Relaxed structures: Ge0.875Sn0.125/Si0.5Ge0.5 on Ge0.9Sn0.1(001)

Each layer is strained to the substrate's lattice, and an alloy is one quasirandom cell.

Bulk Si0.5Ge0.5, strained in its (001) plane (Si0.5Ge0.5), relaxed in r2SCAN+rVV10:
{"group": "P2", "cell": {"a": 8.116, "b": 10.758, "c": 8.116, "beta": 90.0}, "sites": [["Ge", "1b", 0, 0.4426, 0.5], ["Ge", "1b", 0, 0.9376, 0.5], ["Ge", "1d", 0.5, 0.437, 0.5], ["Ge", "1d", 0.5, 0.932, 0.5], ["Ge", "2e", 0.2462, 0.6901, 0.2482], ["Ge", "2e", 0.2462, 0.1849, 0.7521], ["Ge", "2e", 0.2478, 0.3097, 0.4961], ["Ge", "2e", 0.2481, 0.3153, 0.0038], ["Ge", "2e", 0.4961, 0.0602, 0.2461], ["Ge", "2e", 0.4962, 0.5645, 0.7538], ["Si", "1a", 0, 0.4427, 0], ["Si", "1a", 0, 0.9377, 0], ["Si", "1c", 0.5, 0.4376, 0], ["Si", "1c", 0.5, 0.9326, 0], ["Si", "2e", 0.0036, 0.5648, 0.7538], ["Si", "2e", 0.0037, 0.0606, 0.2461], ["Si", "2e", 0.2461, 0.69, 0.7519], ["Si", "2e", 0.2462, 0.1851, 0.2478], ["Si", "2e", 0.2479, 0.81, 0.5037], ["Si", "2e", 0.2482, 0.815, 0.9964]]}

A superlattice of the two layers (65 Ge, 26 Si and 5 Sn atoms), relaxed in r2SCAN:
96
Lattice="8.1162 0 0 0 8.1162 0 0 0 33.4981" pbc="T T T"
Ge 4.074 4.057 0.716
Ge 8.101 4.085 0.728
Ge 4.065 8.113 0.723
Ge 8.112 8.083 0.736
Ge 2.024 4.074 2.09
Ge 2.025 8.093 2.131
Ge 6.094 4.076 2.159
Ge 6.095 8.091 2.156
Ge 1.951 2.05 3.45
Ge 6.171 2.024 3.531
Ge 2.046 6.057 3.556
Ge 6.075 6.084 3.612
Ge 0.048 2.045 4.968
Sn 4.018 2.041 4.993
Ge 0.027 6.067 4.97
Ge 4.035 6.059 5.038
Ge 0.105 8.106 6.34
Ge 0.026 4.067 6.426
Ge 3.938 8.036 6.467
Ge 4.044 4.118 6.552
Sn 6.118 0.052 7.849
Ge 6.13 4.026 7.865
Ge 1.998 4.089 7.941
Ge 1.983 8.08 7.929
Ge 1.946 2.026 9.303
Ge 6.184 2.125 9.377
Ge 2.007 6.086 9.422
Sn 6.091 6.014 9.511
Ge 0.028 2.05 10.846
Sn 4.043 2.046 10.855
Ge 0.106 6.077 10.946
Ge 3.94 6.074 10.966
Ge 0.023 0.005 12.29
Ge 0.048 4.06 12.317
Ge 4.011 4.121 12.428
Ge 4.035 8.055 12.402
Ge 6.124 4.088 13.725
Ge 6.124 8.086 13.736
Ge 1.99 4.065 13.815
Ge 1.99 8.109 13.783
Ge 6.178 2.034 15.095
Ge 1.936 2.024 15.157
Ge 1.999 6.09 15.229
Ge 6.117 6.081 15.194
Sn 4.069 2.048 16.612
Ge 8.104 2.054 16.623
Ge 4.069 6.068 16.605
Ge 8.104 6.068 16.653
Ge 8.106 0.004 18.042
Si 8.109 4.06 18.017
Si 4.063 4.154 18.065
Ge 4.066 8.026 18.087
Si 2.023 4.102 19.331
Si 6.09 4.057 19.343
Si 6.09 0.007 19.412
Si 2.024 8.077 19.395
Ge 2.058 2.047 20.676
Si 6.057 2.049 20.674
Si 2.033 6.072 20.7
Ge 6.087 6.072 20.723
Si 4.088 2.063 22.028
Ge 8.083 2.063 22.042
Si 4.026 6.055 22.031
Ge 0.038 6.054 22.087
Ge 0.001 0.009 23.436
Ge 4.057 0.001 23.356
Si 0.002 4.05 23.43
Si 4.057 4.058 23.354
Ge 2.048 4.021 24.741
Ge 6.068 4.087 24.74
Ge 2.051 0.037 24.804
Ge 6.066 8.086 24.803
Ge 2.061 6.068 26.147
Si 6.054 6.066 26.149
Si 2.065 2.049 26.153
Ge 6.053 2.047 26.152
Ge 0.034 2.063 27.501
Si 4.027 2.063 27.495
Si 4.087 6.051 27.495
Ge 8.085 6.051 27.501
Ge 4.056 0.002 28.813
Si 4.058 4.054 28.826
Ge 0.002 0 28.879
Si 0.002 4.056 28.888
Si 6.066 0.034 30.184
Si 6.068 4.022 30.155
Si 2.049 4.085 30.161
Si 2.051 8.085 30.195
Ge 2.064 2.032 31.506
Si 6.053 2.03 31.504
Si 2.072 6.079 31.5
Ge 6.043 6.084 31.475
Ge 0.016 6.084 32.807
Si 4.089 2.028 32.865
Ge 8.085 2.027 32.859
Si 4.043 6.083 32.86
